Relaxed structures: NaAg3HfTe4

A uniaxial stress strained NaAg3HfTe4 along [001]. Positive strain is tensile. Indices refer to the conventional cell of the ordered crystal (P-43m). The atoms and the rest of the lattice relaxed, so that the only stress is the imposed one.

NaAg3HfTe4 (P-43m), relaxed in HSE06 (VASP):
{"group": "P-43m", "cell": {"a": 6.678}, "sites": [["Ag", "3c", 0, 0.5, 0.5], ["Hf", "1b", 0.5, 0.5, 0.5], ["Na", "1a", 0, 0, 0], ["Te", "4e", 0.2645, 0.2645, 0.2645]]}

NaAg3HfTe4 (P-43m), +0.8% uniaxial strain along [001], relaxed in HSE06 (VASP):
{"group": "P-42m", "cell": {"a": 6.662, "c": 6.732}, "sites": [["Ag", "1d", 0.5, 0.5, 0], ["Ag", "2f", 0, 0.5, 0.5], ["Hf", "1b", 0.5, 0.5, 0.5], ["Na", "1a", 0, 0, 0], ["Te", "4n", 0.2646, 0.2646, 0.265]]}

NaAg3HfTe4 (P-43m), +0.8% uniaxial strain along [001], relaxed in PBEsol (GPAW):
{"group": "P-42m", "cell": {"a": 6.523, "c": 6.594}, "sites": [["Ag", "1d", 0.5, 0.5, 0], ["Ag", "2f", 0, 0.5, 0.5], ["Hf", "1b", 0.5, 0.5, 0.5], ["Na", "1a", 0, 0, 0], ["Te", "4n", 0.2607, 0.2607, 0.2611]]}

NaAg3HfTe4 (P-43m), +0.8% uniaxial strain along [001], relaxed in r2SCAN (VASP):
{"group": "P-42m", "cell": {"a": 6.624, "c": 6.694}, "sites": [["Ag", "1d", 0.5, 0.5, 0], ["Ag", "2f", 0, 0.5, 0.5], ["Hf", "1b", 0.5, 0.5, 0.5], ["Na", "1a", 0, 0, 0], ["Te", "4n", 0.2626, 0.2626, 0.263]]}

NaAg3HfTe4 (P-43m), +1.6% uniaxial strain along [001], relaxed in HSE06 (VASP):
{"group": "P-42m", "cell": {"a": 6.642, "c": 6.785}, "sites": [["Ag", "1d", 0.5, 0.5, 0], ["Ag", "2f", 0, 0.5, 0.5], ["Hf", "1b", 0.5, 0.5, 0.5], ["Na", "1a", 0, 0, 0], ["Te", "4n", 0.2645, 0.2645, 0.2654]]}

NaAg3HfTe4 (P-43m), +1.6% uniaxial strain along [001], relaxed in PBEsol (GPAW):
{"group": "P-42m", "cell": {"a": 6.505, "c": 6.646}, "sites": [["Ag", "1d", 0.5, 0.5, 0], ["Ag", "2f", 0, 0.5, 0.5], ["Hf", "1b", 0.5, 0.5, 0.5], ["Na", "1a", 0, 0, 0], ["Te", "4n", 0.2607, 0.2607, 0.2616]]}

NaAg3HfTe4 (P-43m), +1.6% uniaxial strain along [001], relaxed in r2SCAN (VASP):
{"group": "P-42m", "cell": {"a": 6.606, "c": 6.747}, "sites": [["Ag", "1d", 0.5, 0.5, 0], ["Ag", "2f", 0, 0.5, 0.5], ["Hf", "1b", 0.5, 0.5, 0.5], ["Na", "1a", 0, 0, 0], ["Te", "4n", 0.2627, 0.2627, 0.2635]]}

NaAg3HfTe4 (P-43m), +2.4% uniaxial strain along [001], relaxed in HSE06 (VASP):
{"group": "P-42m", "cell": {"a": 6.626, "c": 6.838}, "sites": [["Ag", "1d", 0.5, 0.5, 0], ["Ag", "2f", 0, 0.5, 0.5], ["Hf", "1b", 0.5, 0.5, 0.5], ["Na", "1a", 0, 0, 0], ["Te", "4n", 0.2646, 0.2646, 0.2659]]}

NaAg3HfTe4 (P-43m), +2.4% uniaxial strain along [001], relaxed in PBEsol (GPAW):
{"group": "P-42m", "cell": {"a": 6.488, "c": 6.698}, "sites": [["Ag", "1d", 0.5, 0.5, 0], ["Ag", "2f", 0, 0.5, 0.5], ["Hf", "1b", 0.5, 0.5, 0.5], ["Na", "1a", 0, 0, 0], ["Te", "4n", 0.2608, 0.2608, 0.262]]}

NaAg3HfTe4 (P-43m), +2.4% uniaxial strain along [001], relaxed in r2SCAN (VASP):
{"group": "P-42m", "cell": {"a": 6.589, "c": 6.8}, "sites": [["Ag", "1d", 0.5, 0.5, 0], ["Ag", "2f", 0, 0.5, 0.5], ["Hf", "1b", 0.5, 0.5, 0.5], ["Na", "1a", 0, 0, 0], ["Te", "4n", 0.2627, 0.2627, 0.2639]]}

NaAg3HfTe4 (P-43m), +2.4% uniaxial strain along [001], other dimensions held, relaxed in HSE06 (VASP):
{"group": "P-42m", "cell": {"a": 6.678, "c": 6.838}, "sites": [["Ag", "1d", 0.5, 0.5, 0], ["Ag", "2f", 0, 0.5, 0.5], ["Hf", "1b", 0.5, 0.5, 0.5], ["Na", "1a", 0, 0, 0], ["Te", "4n", 0.2657, 0.2657, 0.2668]]}

NaAg3HfTe4 (P-43m), +2.4% uniaxial strain along [001], other dimensions held, relaxed in PBEsol (GPAW):
{"group": "P-42m", "cell": {"a": 6.541, "c": 6.698}, "sites": [["Ag", "1d", 0.5, 0.5, 0], ["Ag", "2f", 0, 0.5, 0.5], ["Hf", "1b", 0.5, 0.5, 0.5], ["Na", "1a", 0, 0, 0], ["Te", "4n", 0.2619, 0.2619, 0.2628]]}

NaAg3HfTe4 (P-43m), +2.4% uniaxial strain along [001], other dimensions held, relaxed in r2SCAN (VASP):
{"group": "P-42m", "cell": {"a": 6.641, "c": 6.8}, "sites": [["Ag", "1d", 0.5, 0.5, 0], ["Ag", "2f", 0, 0.5, 0.5], ["Hf", "1b", 0.5, 0.5, 0.5], ["Na", "1a", 0, 0, 0], ["Te", "4n", 0.2638, 0.2638, 0.2647]]}
